Relaxed structures from a DFT study of the reaction O-H* + HfCl4 → O-HfCl3* + HCl (first ligand exchange) on dried amorphous SiO2, with strained, exposed Si and 1.4 free OH per nm²

They can include metastable forms and reference structures, such as a clean host or a free molecule. Learned potentials proposed many of the starting structures, and made any amorphous part.

A slab (Cl3H7HfO58Si29), relaxed in r2SCAN+rVV10 with the first 34 atoms held:
98
Lattice="12.0481 0 0 -0.1842 12.0409 0 0 0 25" pbc="T T F"
H 6.495 8.504 6
H 1.397 2.37 6.221
H 5.891 4.253 6.189
H 11.44 11.547 6.235
O 0.269 11.591 6.618
O 0.771 2.226 6.933
O 8.161 3.645 7.092
H 10.633 4.226 7.212
Si 6.606 3.958 7.436
Si 6.571 8.685 7.449
Si 0.771 0.764 7.654
O 7.192 10.182 7.744
H 2.94 4.14 7.884
Si 9.444 3.98 8.027
O 5.941 2.668 8.148
O 7.549 7.546 8.092
O 5.076 8.57 8.086
O 2.237 0.405 8.21
O 6.488 5.182 8.481
O 9.145 0.083 8.704
O 11.695 0.874 8.784
O 9.067 5.368 8.81
O 3.884 10.753 8.875
O 9.703 2.679 8.951
Si 7.654 6.183 8.968
Si 7.948 10.878 9.001
Si 3.326 0.06 9.347
Si 10.2 1.178 9.301
Si 4.285 9.267 9.312
O 8.806 9.659 9.647
O 2.968 8.441 9.835
O 6.863 11.426 10.101
O 5.329 9.28 10.562
O 2.308 11.819 10.685
Si 2.982 4.299 9.354
O 3.102 5.891 9.505
Si 5.34 2.504 9.634
O 4.488 1.138 9.65
O 4.328 3.689 10.007
O 1.74 3.678 10.217
O 6.589 2.653 10.648
O 7.397 6.403 10.555
Si 2.881 7.036 10.593
O 10.46 1.074 10.869
O 1.42 6.776 11.249
Si 9.111 9.531 11.277
O 9.166 3.248 11.537
O 4.103 7.121 11.666
O 10.524 10.173 11.729
Si 7.067 11.625 11.682
Si 7.73 2.522 11.759
Si 1.362 3.323 11.766
O 9.018 8 11.785
O 8.107 0.943 11.852
Si 10.448 2.295 11.921
O 11.804 3.153 11.878
Si 7.745 7.009 12.015
Si 5.055 8.421 11.956
O 7.953 10.341 12.085
Si 2.029 0.297 12.162
O 2.1 1.938 12.208
O 6.46 7.871 12.525
O 0.312 11.916 12.492
O 5.79 11.922 12.645
O 1.75 4.623 12.709
Si 1.196 6.175 12.737
O 4.315 9.386 13.012
Si 11.333 10.77 13.013
O 7.22 2.977 13.196
O 8.084 5.904 13.152
O 10.191 1.594 13.331
O 11.715 6.152 13.29
O 2.824 11.636 13.252
O 0.213 9.561 13.566
O 1.927 7.309 13.669
Si 3.608 10.436 14.023
O 10.253 11.333 14.147
Si 9.328 0.525 14.239
Si 6.257 0.081 14.279
O 7.691 11.714 14.32
Si 1.194 8.582 14.412
Si 7.53 2.649 14.759
Si 8.265 5.686 14.772
Si 11.405 6.348 14.893
O 2.467 9.553 14.863
O 4.853 11.168 14.864
O 6.25 1.577 14.986
O 9.815 6.132 15.117
O 8.812 1.745 15.254
O 7.843 4.172 15.282
Cl 0.834 1.794 15.406
O 0.082 7.77 15.356
H 7.319 7.582 15.498
O 7.257 6.631 15.609
O 0.134 5.167 15.7
Cl 3.507 4.506 15.758
Hf 1.361 3.861 16.331
Cl 1.17 3.749 18.63
